Relaxed point defects in K2HgGeSe4 (I-42m)

Each is one defect in a periodic cell, named by the atoms that it adds and removes. Nearby atoms may have rearranged, and its site needn't be the most stable one. Unless it was free, the lattice is the bulk crystal's, which may come from another functional.

Hg in place of one Se atom (Ge6Hg7K12Se23, charge +1, atomic moments summing to 0.6 μB), relaxed in r2SCAN+rVV10:
48
Lattice="7.9385 -7.9385 0 3.9692 -3.9692 10.3088 -3.9692 -11.9077 3.4363" pbc="T T T"
Se 6.597 -9.2 2.011
Se 1.266 -6.621 2.047
K 3.914 -15.586 3.361
K 0.234 -11.974 3.36
Hg 4.114 -11.875 3.501
K 7.914 -11.881 3.483
Ge -0.058 -7.955 3.51
K 3.95 -7.906 3.481
Hg 5.396 -18.403 4.805
Se 1.395 -17.174 4.82
Se -1.286 -14.512 4.896
Se 1.276 -9.315 4.938
Se 6.571 -14.62 5.034
Se 6.544 -6.588 5.033
Se 2.602 -5.261 5.326
Se 2.664 -13.189 5.421
Se 5.315 -10.526 5.486
Hg 0.065 -15.936 6.817
Hg 7.968 -8.071 6.839
Ge 3.967 -19.696 6.926
K 3.91 -15.877 6.903
K 0.046 -11.903 6.885
Ge 3.971 -11.885 6.93
K 7.96 -11.933 6.913
K 3.849 -7.945 6.893
Hg 0.023 -8.042 6.958
Se 5.304 -5.322 8.201
Se 5.342 -21.134 8.272
Se 5.303 -13.255 8.35
Se 2.657 -10.61 8.45
Se 1.315 -14.51 8.773
Se 6.619 -9.26 8.833
Se 6.582 -17.188 8.916
Se 9.261 -14.532 8.868
Hg 3.673 -4.527 10.099
Ge -0.017 -15.844 10.223
K 3.955 -15.789 10.313
K 0.008 -11.922 10.31
K 7.876 -11.885 10.342
K 4.014 -8.063 10.334
Ge 7.934 -15.844 10.363
Hg 4.049 -11.997 10.381
Se 6.657 -22.509 11.799
Se 9.292 -17.174 11.787
Se 6.654 -14.529 11.872
Se 5.28 -18.502 12.16
Se 2.569 -13.269 12.373
Ge 3.995 -19.797 13.692

Hg in place of one Se atom (Ge6Hg7K12Se23, charge -1, atomic moments summing to 0.6 μB), relaxed in r2SCAN+rVV10:
48
Lattice="7.9385 -7.9385 0 3.9692 -3.9692 10.3088 -3.9692 -11.9077 3.4363" pbc="T T T"
Se 1.355 -6.515 1.914
Se 6.724 -9.046 2.025
K 3.993 -15.694 3.348
K 0.186 -11.91 3.346
Hg 4.176 -11.863 3.398
K 7.97 -11.766 3.403
Ge 0.043 -7.86 3.379
K 4.048 -7.829 3.411
Hg 4.004 -4.052 3.448
Ge 0.054 -15.829 3.464
Hg -3.568 -11.917 3.513
Se 1.422 -9.247 4.73
Se 6.637 -14.476 4.826
Se 1.438 -17.162 4.899
Se -1.246 -14.486 4.958
Hg 5.756 -18.136 5.245
Se 2.678 -13.207 5.331
Se 6.424 -6.585 5.266
Se 5.298 -10.519 5.423
Se 2.573 -5.255 5.368
Hg 7.578 -16.323 6.769
K 3.766 -7.968 6.841
K 0.067 -12.052 6.938
Ge 3.96 -11.896 6.851
K 7.943 -11.88 6.867
Hg 7.875 -8.118 6.934
Ge 3.924 -3.968 6.883
Ge 4.003 -19.496 7.031
K 3.803 -15.901 6.986
Se 5.297 -5.372 8.221
Se 5.316 -13.26 8.256
Se 5.277 -21.128 8.395
Se 2.648 -10.617 8.371
Se 10.607 -10.62 8.398
Se 9.083 -14.688 8.596
Se 1.295 -14.532 8.845
Se 6.599 -9.286 8.994
Se 6.423 -17.322 9.072
K 7.9 -19.907 10.338
Ge 7.886 -15.881 10.258
Hg 4.113 -11.959 10.289
K 8.181 -11.971 10.295
K 3.926 -7.72 10.273
K 3.915 -15.784 10.362
Se 9.314 -17.165 11.688
Se 6.687 -14.503 11.8
Se 5.295 -18.515 12.231
Se 2.67 -13.174 12.211

Hg in place of one K atom (Ge6Hg7K11Se24, charge +1), relaxed in r2SCAN+rVV10:
48
Lattice="7.9385 -7.9385 0 3.9692 -3.9692 10.3088 -3.9692 -11.9077 3.4363" pbc="T T T"
Se 2.715 -2.734 1.387
Se 6.538 -9.285 1.94
Se 1.209 -6.637 2.079
Hg 3.942 -17.164 3.432
K 0.006 -11.855 3.415
Ge 7.886 -7.972 3.431
Hg 3.953 -12.188 3.469
K 7.784 -11.912 3.45
K 3.895 -8.025 3.469
Ge -0.217 -7.876 3.594
Se 1.611 -17.068 4.678
Se 9.237 -9.314 4.841
Se 1.198 -9.234 4.921
Se 6.572 -6.617 4.86
Se 6.538 -14.454 5.091
Se 2.671 -5.298 5.313
Se 5.316 -18.649 5.402
Se 5.207 -10.547 5.374
Se 2.502 -13.168 5.454
K 3.981 -15.848 6.722
K 7.906 -11.864 6.833
Hg -0.155 -15.559 6.935
Ge 3.883 -11.842 6.854
K 3.915 -7.946 6.875
Hg 7.98 -15.832 6.961
K -0.018 -11.749 6.994
Se 5.261 -13.202 8.279
Se 10.557 -10.733 8.304
Se 2.643 -10.569 8.455
Se 1.328 -14.479 8.841
Se 6.675 -9.258 8.784
Se 6.593 -17.131 8.875
Se 9.285 -14.489 8.892
Hg 4.032 -19.78 10.221
Ge 0.02 -15.895 10.243
K 4.012 -15.723 10.243
Hg 4.367 -11.683 10.22
K 8.001 -11.872 10.33
K 3.988 -8.081 10.304
Hg 4.087 -4.584 10.289
Ge 7.921 -15.806 10.36
K 7.855 -19.794 10.46
Se 1.44 -17.229 11.638
Se 9.262 -17.177 11.756
Se 6.615 -14.51 11.867
Se 5.304 -18.401 12.129
Se 2.288 -13.058 12.467
Ge 4.098 -19.807 13.578

Hg in place of one Ge atom (Ge5Hg7K12Se24, charge -1, atomic moments summing to 0.7 μB), relaxed in r2SCAN+rVV10:
48
Lattice="7.9385 -7.9385 0 3.9692 -3.9692 10.3088 -3.9692 -11.9077 3.4363" pbc="T T T"
Ge 3.956 -3.963 0.051
Se 5.325 -5.33 1.447
Se 2.658 -2.659 1.561
Se 6.464 -9.407 1.705
Se 1.336 -6.566 1.944
K 4.004 -15.879 3.439
Hg 4.042 -11.99 3.426
K -0.044 -11.893 3.434
K 7.955 -11.787 3.44
Ge 0.008 -7.9 3.406
K 4.084 -7.926 3.427
Hg 7.844 -7.853 3.387
Hg -3.898 -11.974 3.495
Se 1.374 -9.251 4.816
Se 6.655 -14.527 4.916
Se 5.45 -18.388 5.152
Se 6.498 -6.523 5.238
Se 2.609 -13.241 5.384
Se 5.268 -10.566 5.393
Se 2.614 -5.281 5.388
Ge 3.934 -11.908 6.849
Hg 0.085 -8.014 6.835
Hg 0.099 -15.97 6.893
K 3.969 -15.999 6.872
K -0.104 -11.906 6.88
K 7.922 -11.876 6.88
K 3.945 -7.942 6.884
Ge 3.956 -3.958 6.862
Se 5.29 -13.262 8.265
Se 5.283 -5.284 8.31
Se 2.638 -10.608 8.362
Se 10.589 -10.595 8.353
Se 5.368 -21.229 8.631
Se 6.583 -17.201 8.815
Se 9.235 -14.551 8.775
Se 1.317 -14.523 8.828
Se 6.582 -9.26 8.915
K 7.91 -19.844 10.316
K 3.962 -15.87 10.314
Ge 7.916 -15.868 10.277
Hg 4.052 -11.974 10.291
K 7.929 -11.945 10.307
K 3.951 -7.894 10.31
Hg 3.978 -19.843 10.37
Se 9.256 -17.224 11.711
Se 6.607 -14.593 11.807
Se 2.654 -13.193 12.218
Se 5.292 -18.496 12.361

Ge in place of one Se atom (Ge7Hg6K12Se23, charge -2), relaxed in r2SCAN+rVV10:
48
Lattice="7.9385 -7.9385 0 3.9692 -3.9692 10.3088 -3.9692 -11.9077 3.4363" pbc="T T T"
Ge 3.949 -3.973 0.039
Se 1.337 -6.554 1.902
Se 6.479 -9.357 2.05
K 0.382 -11.828 3.339
Hg 4.329 -11.654 3.304
K 4.028 -15.7 3.375
Ge 0.024 -7.868 3.418
K 3.945 -7.884 3.439
K 0.015 -3.978 3.434
Ge 7.729 -7.95 3.474
Hg 3.97 -4.077 3.536
Hg -2.878 -11.886 3.694
Se 1.377 -9.196 4.844
Se 1.36 -17.157 4.92
Se 6.654 -14.483 4.886
Se 9.153 -9.325 4.921
Se -1.298 -14.562 4.983
Se 6.431 -6.698 5.138
Se 2.686 -13.159 5.278
Se 5.31 -10.524 5.511
Se 2.622 -5.264 5.485
Ge 4.865 -18.106 5.63
K 0.046 -12.187 6.79
Ge 3.93 -11.915 6.854
K 7.986 -11.891 6.939
Hg 7.856 -8.128 6.92
K 3.819 -7.965 6.932
Hg 0.019 -7.949 6.894
K 3.572 -15.651 6.976
Se 6.222 -17.685 7.67
Se 5.309 -13.263 8.281
Se 2.602 -10.669 8.393
Se 9.184 -14.604 8.789
Se 1.278 -14.5 8.945
Se 6.554 -9.314 8.963
K 7.688 -19.733 10.19
K 4.173 -16.074 10.179
Ge 7.682 -16.059 10.233
Hg 4.063 -12.028 10.314
K 8.171 -11.971 10.345
K 3.87 -7.785 10.342
Ge -0.017 -15.846 10.448
Se 1.425 -17.264 11.7
Se 9.305 -17.233 11.757
Se 6.705 -22.486 11.942
Se 6.652 -14.43 11.853
Se 5.252 -18.556 12.266
Se 2.67 -13.214 12.276

Ge in place of one Se atom (Ge7Hg6K12Se23, charge -1, atomic moments summing to 0.5 μB), loosely relaxed in r2SCAN+rVV10:
48
Lattice="7.9385 -7.9385 0 3.9692 -3.9692 10.3088 -3.9692 -11.9077 3.4363" pbc="T T T"
Se 1.329 -6.563 1.879
Se 6.612 -9.217 1.982
Hg 4.161 -11.849 3.314
Ge -0.004 -7.899 3.343
K 4.023 -15.802 3.391
K 0.089 -11.86 3.367
K 7.93 -11.888 3.428
K 3.972 -7.913 3.427
Ge 0.001 -15.872 3.511
Hg 3.967 -4.071 3.542
Ge 7.834 -7.887 3.563
Hg -3.447 -11.791 3.656
Se 6.639 -14.519 4.837
Se 1.353 -9.243 4.765
Se 1.367 -17.19 4.947
Se -1.29 -14.551 5.012
Se 9.183 -9.324 4.98
Se 6.463 -6.684 5.158
Se 2.65 -13.179 5.265
Se 5.297 -10.537 5.386
Se 2.616 -5.275 5.493
Ge 5.311 -18.27 5.767
Ge 3.939 -11.894 6.798
Hg 0.186 -7.861 6.773
K 3.63 -15.736 6.936
K 0.073 -12.137 6.879
K 7.957 -11.848 6.924
K 3.9 -7.976 6.922
Hg 7.905 -8.079 6.975
Ge 3.958 -3.958 7.001
Se 6.375 -17.408 8.008
Se 5.304 -13.258 8.214
Se 2.631 -10.643 8.347
Se 9.215 -14.566 8.798
Se 1.294 -14.525 8.943
Se 6.576 -9.295 8.98
K 7.736 -19.791 10.241
K 4.077 -16.033 10.225
Ge 7.746 -16.025 10.157
Hg 4.081 -12.023 10.255
K 3.906 -7.82 10.344
K 8.061 -11.973 10.353
Se 9.258 -17.25 11.676
Se 1.375 -17.235 11.793
Se 6.598 -14.55 11.785
Se 6.675 -22.512 11.951
Se 2.638 -13.214 12.186
Se 5.276 -18.527 12.32

Ge in place of one K atom (Ge7Hg6K11Se24, charge +3), loosely relaxed in r2SCAN+rVV10:
48
Lattice="7.9385 -7.9385 0 3.9692 -3.9692 10.3088 -3.9692 -11.9077 3.4363" pbc="T T T"
Se 2.867 -2.895 1.337
Se 6.444 -9.283 1.932
Se 1.077 -6.711 2.116
Ge 7.79 -7.93 3.344
Ge 4.016 -17.628 3.416
K 0.053 -11.923 3.413
Hg 3.953 -12.191 3.49
K 7.754 -11.863 3.452
K 3.772 -8.04 3.54
Ge -0.331 -7.837 3.695
Se 2.006 -16.941 4.547
Se 6.51 -6.569 4.768
Se 1.075 -9.256 4.923
Se 5.219 -18.585 5.24
Se 6.539 -14.344 5.183
Se 5.214 -10.49 5.375
Se 2.516 -13.139 5.485
Se 2.676 -5.159 5.47
K 4.041 -15.769 6.789
K 7.942 -11.742 6.842
Ge 3.919 -11.807 6.851
K 3.868 -7.94 6.908
Hg 7.963 -15.794 6.985
Hg -0.219 -15.403 7.048
K 0.018 -11.624 6.956
Se 5.305 -21.091 8.11
Se 5.345 -13.171 8.243
Se 2.675 -10.596 8.486
Se 6.855 -9.255 8.717
Se 6.621 -17.058 8.895
Se 9.32 -14.451 8.891
Se 1.402 -14.405 8.88
Hg 3.991 -19.666 10.114
Hg 3.823 -5.147 10.123
K 4.081 -15.652 10.25
Hg 4.419 -11.8 10.218
Ge 0.204 -15.869 10.279
K 4.111 -8.351 10.328
K 7.86 -19.693 10.373
Ge 7.955 -15.752 10.402
K 7.977 -11.839 10.385
Se 1.543 -17.255 11.675
Se 9.29 -17.127 11.775
Se 6.779 -22.591 11.894
Se 6.631 -14.473 11.896
Se 5.373 -18.342 11.987
Se 2.007 -12.917 12.558
Ge 4.302 -19.804 13.457

Ge in place of one K atom (Ge7Hg6K11Se24, charge +1), relaxed in r2SCAN+rVV10:
48
Lattice="7.9385 -7.9385 0 3.9692 -3.9692 10.3088 -3.9692 -11.9077 3.4363" pbc="T T T"
Se 5.315 -5.318 1.45
Se 2.675 -2.705 1.494
Se 6.511 -9.241 1.977
Se 1.178 -6.632 2.034
Ge 4.223 -17.017 3.385
Hg 3.987 -12.144 3.445
K 0.068 -11.95 3.418
Ge 7.85 -7.861 3.405
K 7.857 -11.882 3.466
Ge -0.17 -7.957 3.505
K 3.874 -7.909 3.459
Se 1.234 -9.244 4.899
Se 6.488 -14.549 4.954
Se 5.265 -18.567 5.238
Se 2.533 -13.157 5.418
Se 5.227 -10.522 5.359
Se 2.61 -5.141 5.493
K 3.916 -15.834 6.653
Ge 3.901 -11.83 6.831
Hg 0.073 -15.871 6.901
Hg 7.934 -15.784 6.891
K -0.018 -11.753 6.914
K 7.916 -11.727 6.891
K 3.906 -7.912 6.862
Se 5.279 -21.084 8.223
Se 5.275 -13.215 8.232
Se 2.618 -18.452 8.341
Se 2.643 -10.56 8.417
Se 6.616 -17.119 8.844
Se 9.286 -14.458 8.819
Se 1.335 -14.422 8.83
Se 6.661 -9.23 8.775
K 4.039 -15.74 10.225
Hg 4.318 -11.746 10.194
Hg 4.112 -19.718 10.272
Ge 0.081 -15.76 10.315
Ge 7.946 -15.781 10.314
K 7.926 -11.889 10.318
K 4.018 -8.103 10.283
Hg 4.066 -4.714 10.303
K 7.927 -19.727 10.425
Se 1.458 -17.203 11.648
Se 9.306 -17.123 11.728
Se 6.634 -14.511 11.838
Se 6.797 -22.441 11.998
Se 5.383 -18.523 12.282
Se 2.459 -13.289 12.359
Ge 4.02 -19.85 13.716

Ge in place of one K atom (Ge7Hg6K11Se24, charge +2, atomic moments summing to 0.6 μB), relaxed in r2SCAN+rVV10:
48
Lattice="7.9385 -7.9385 0 3.9692 -3.9692 10.3088 -3.9692 -11.9077 3.4363" pbc="T T T"
Se 2.774 -2.801 1.363
Se 6.473 -9.272 1.962
Se 1.192 -6.638 2.076
Ge 7.835 -7.876 3.34
Ge 4.021 -17.297 3.417
K 0.058 -11.905 3.411
Hg 3.96 -12.176 3.496
K 7.789 -11.874 3.465
K 3.858 -7.975 3.501
Ge -0.2 -7.898 3.574
Se 1.702 -17.144 4.65
Se 1.201 -9.226 4.926
Se 6.513 -14.467 5.033
Se 5.227 -18.548 5.195
Se 5.226 -10.519 5.395
Se 2.504 -13.137 5.476
Se 2.654 -5.161 5.462
K 3.965 -15.788 6.709
Hg 7.926 -15.78 6.935
Ge 3.909 -11.825 6.872
K 7.918 -11.789 6.869
K -0.004 -11.608 6.938
K 3.876 -7.937 6.889
Hg -0.238 -15.428 7.022
Se 5.303 -21.072 8.138
Se 2.599 -18.463 8.263
Se 5.29 -13.208 8.273
Se 2.664 -10.578 8.479
Se 6.76 -9.243 8.729
Se 6.635 -17.089 8.884
Se 9.308 -14.462 8.868
Se 1.377 -14.413 8.863
Hg 4.053 -19.695 10.181
K 4.065 -15.721 10.246
Hg 3.866 -4.962 10.171
Ge 0.145 -15.827 10.297
K 7.924 -11.876 10.346
Hg 4.322 -11.813 10.264
K 4.065 -8.257 10.309
Ge 7.957 -15.766 10.378
K 7.942 -19.719 10.452
Se 1.497 -17.247 11.657
Se 9.301 -17.118 11.782
Se 6.771 -22.55 11.938
Se 6.634 -14.493 11.886
Se 5.396 -18.424 12.124
Se 2.369 -13.16 12.412
Ge 4.199 -19.85 13.561

Ge in place of one Hg atom (Ge7Hg5K12Se24, charge +2), loosely relaxed in r2SCAN+rVV10:
48
Lattice="7.9385 -7.9385 0 3.9692 -3.9692 10.3088 -3.9692 -11.9077 3.4363" pbc="T T T"
Se 5.291 -5.3 1.345
Se 2.68 -2.686 1.436
Se 6.677 -9.189 1.531
Se 1.278 -6.63 2.049
Ge 7.934 -7.934 3.247
K 3.937 -15.609 3.447
K 0.212 -11.957 3.448
K 7.852 -11.956 3.436
K 3.955 -7.996 3.417
Hg 4.056 -11.921 3.539
Ge -0.041 -7.949 3.529
Se 6.643 -6.647 4.727
Se 5.216 -18.584 4.965
Se 1.329 -9.267 4.956
Se 6.624 -14.581 5.051
Se 2.635 -5.269 5.443
Se 2.628 -13.219 5.474
Se 5.302 -10.54 5.489
Hg 0.082 -15.944 6.832
K 4.039 -15.884 6.841
K 7.906 -11.991 6.919
Ge 3.954 -11.893 6.946
K 0.028 -11.797 6.852
K 3.887 -7.945 6.919
Ge 3.935 -3.94 6.88
Hg 0.097 -7.989 6.977
Se 5.317 -21.189 8.064
Se 5.259 -13.265 8.382
Se 2.645 -10.611 8.464
Se 10.639 -10.642 8.645
Se 5.188 -5.191 8.584
Se 6.621 -9.233 8.661
Se 6.611 -17.171 8.912
Se 1.298 -14.541 8.89
Se 9.279 -14.492 8.929
Hg 4.082 -19.948 10.13
Ge 7.929 -7.93 10.184
Ge 3.958 -3.961 10.232
K 7.663 -11.874 10.313
K 4.023 -8.153 10.319
K 3.98 -15.818 10.351
Ge 7.94 -15.834 10.387
Hg 3.965 -12.026 10.404
K 0.064 -11.868 10.352
Se 9.284 -17.163 11.825
Se 6.642 -14.549 11.905
Se 5.269 -18.524 12.104
Se 2.579 -13.261 12.385

Ge in place of one Hg atom (Ge7Hg5K12Se24, charge +1, atomic moments summing to 0.7 μB), relaxed in r2SCAN+rVV10:
48
Lattice="7.9385 -7.9385 0 3.9692 -3.9692 10.3088 -3.9692 -11.9077 3.4363" pbc="T T T"
Se 5.29 -5.298 1.36
Se 2.669 -2.678 1.456
Se 6.633 -9.234 1.742
Se 1.285 -6.618 2.024
Ge 7.929 -7.93 3.305
K 3.945 -15.692 3.446
K 0.121 -11.946 3.444
K 7.872 -11.928 3.434
K 3.967 -7.975 3.423
Hg 4.046 -11.945 3.513
Ge -0.034 -7.938 3.507
Se 1.333 -9.267 4.932
Se 6.628 -14.57 5.03
Se 5.251 -18.552 5.149
Se 2.631 -5.271 5.408
Se 2.626 -13.215 5.461
Se 5.293 -10.55 5.461
Hg 0.09 -15.948 6.841
K 4.027 -15.889 6.853
Ge 3.956 -11.887 6.933
K 7.931 -11.948 6.896
K 0.007 -11.811 6.86
K 3.917 -7.931 6.892
Ge 3.952 -3.955 6.867
Hg 0.108 -7.981 6.955
Se 5.31 -21.18 8.159
Se 2.669 -18.543 8.242
Se 5.281 -13.251 8.363
Se 2.651 -10.597 8.449
Se 5.264 -5.263 8.407
Se 10.611 -10.612 8.48
Se 6.602 -9.244 8.715
Se 6.609 -17.173 8.887
Se 1.302 -14.534 8.854
Se 9.271 -14.501 8.915
Hg 4.062 -19.933 10.191
Ge 7.921 -7.926 10.215
Ge 3.964 -3.989 10.239
K 3.967 -15.841 10.325
K 0.024 -11.893 10.33
K 7.742 -11.884 10.314
K 4.005 -8.069 10.313
Ge 7.932 -15.845 10.37
Hg 3.975 -12.024 10.386
Se 9.274 -17.189 11.802
Se 6.626 -14.561 11.887
Se 5.275 -18.509 12.16
Se 2.59 -13.249 12.362

One K vacancy (Ge16Hg16K31Se64, charge -1), relaxed in r2SCAN+rVV10:
127
Lattice="-15.8769 0 0 0 -15.8769 0 -7.9385 -7.9385 13.745" pbc="T T T"
K -11.888 -15.88 0.021
Hg -7.939 -15.864 0.008
Hg -15.876 -15.723 0.009
Ge -11.909 -11.909 0.009
K -7.943 -11.909 0.008
Ge -3.969 -11.909 0.01
Hg -15.879 -8.139 0.012
Hg -7.942 -7.957 0.008
K -3.983 -7.932 0.018
Ge -11.9 -3.973 0.007
K -7.943 -3.971 0.009
Ge -3.982 -3.97 0.011
K -0.006 -3.983 0.006
Se -2.639 -13.259 1.448
Se -10.579 -13.224 1.492
Se -13.234 -10.561 1.454
Se -5.298 -10.594 1.496
Se -10.574 -5.298 1.483
Se -2.66 -5.293 1.487
Se -13.223 -2.652 1.488
Se -5.306 -2.643 1.49
Se -14.468 -14.634 1.972
Se -6.612 -14.561 1.972
Se -9.274 -9.253 1.972
Se -1.419 -9.19 1.977
Se -14.58 -6.609 1.953
Se -6.64 -6.602 1.974
Se -9.246 -1.333 1.973
Se -1.308 -1.339 1.957
K -15.877 -11.914 2.974
Ge -15.834 -15.926 3.429
K -3.95 -15.882 3.431
Hg -3.913 -11.983 3.418
K -7.935 -11.906 3.441
Hg -11.96 -11.841 3.418
Ge -15.923 -7.897 3.431
K -11.941 -7.937 3.433
K -15.874 -3.971 3.44
Hg -11.911 -3.971 3.449
K -11.876 -15.917 3.474
Ge -7.924 -15.886 3.457
Ge -7.952 -7.934 3.458
K -4.014 -7.908 3.472
K -7.943 -3.968 3.493
Hg -3.973 -3.97 3.452
Se -14.545 -17.239 4.948
Se -6.595 -17.209 4.929
Se -9.25 -14.564 4.937
Se -17.155 -14.54 4.864
Se -14.604 -9.286 4.862
Se -6.63 -9.256 4.938
Se -9.286 -6.614 4.932
Se -17.213 -6.584 4.952
Se -10.572 -18.555 5.429
Se -18.526 -18.509 5.405
Se -13.211 -13.254 5.368
Se -5.301 -13.228 5.401
Se -18.552 -10.559 5.37
Se -10.585 -10.588 5.401
Se -13.236 -5.304 5.405
Se -5.315 -5.256 5.432
K -15.885 -11.913 6.72
Ge -19.843 -19.82 6.904
K -15.882 -19.849 6.882
K -19.842 -15.861 6.872
K -11.903 -15.893 6.889
Hg -7.956 -15.925 6.9
Hg -15.891 -15.839 6.863
Ge -11.905 -11.936 6.86
K -7.946 -11.913 6.883
Ge -3.977 -11.884 6.861
Hg -15.869 -7.986 6.865
K -11.914 -7.955 6.873
K -19.85 -7.918 6.89
Hg -7.929 -7.898 6.904
Ge -11.913 -3.996 6.902
K -7.942 -19.843 7.044
Se -18.511 -13.206 8.33
Se -13.247 -10.613 8.333
Se -13.236 -18.53 8.364
Se -5.27 -18.498 8.395
Se -10.582 -13.242 8.358
Se -5.303 -10.578 8.361
Se -18.519 -5.289 8.362
Se -10.608 -5.319 8.391
Se -17.192 -17.192 8.828
Se -14.537 -14.552 8.835
Se -6.612 -14.523 8.815
Se -17.225 -9.263 8.838
Se -9.279 -9.293 8.82
Se -14.572 -6.623 8.828
Se -9.219 -17.225 8.901
Se -6.671 -6.59 8.904
Hg -19.903 -19.922 10.343
K -15.873 -19.843 10.321
Hg -11.852 -19.781 10.344
K -19.817 -15.854 10.29
Ge -15.866 -15.873 10.311
K -11.886 -15.873 10.327
Ge -7.905 -15.833 10.335
Hg -19.846 -11.907 10.309
K -15.871 -11.904 10.27
Hg -11.911 -11.907 10.31
K -7.94 -11.909 10.324
K -11.947 -7.965 10.296
Ge -7.985 -7.982 10.338
K -19.88 -7.946 10.332
Ge -15.893 -7.943 10.311
K -7.933 -19.843 10.799
Se -9.35 -22.568 11.798
Se -17.21 -22.496 11.797
Se -14.545 -17.197 11.791
Se -22.404 -17.125 11.786
Se -17.187 -14.544 11.791
Se -9.247 -14.549 11.814
Se -22.513 -9.277 11.807
Se -14.569 -9.273 11.788
Se -21.177 -21.193 12.314
Se -13.238 -21.162 12.272
Se -18.524 -18.531 12.269
Se -10.582 -18.498 12.312
Se -21.16 -13.229 12.271
Se -13.245 -13.231 12.277
Se -18.516 -10.581 12.276
Se -10.601 -10.588 12.274
K -19.828 -15.869 13.739
K -11.918 -7.946 13.743
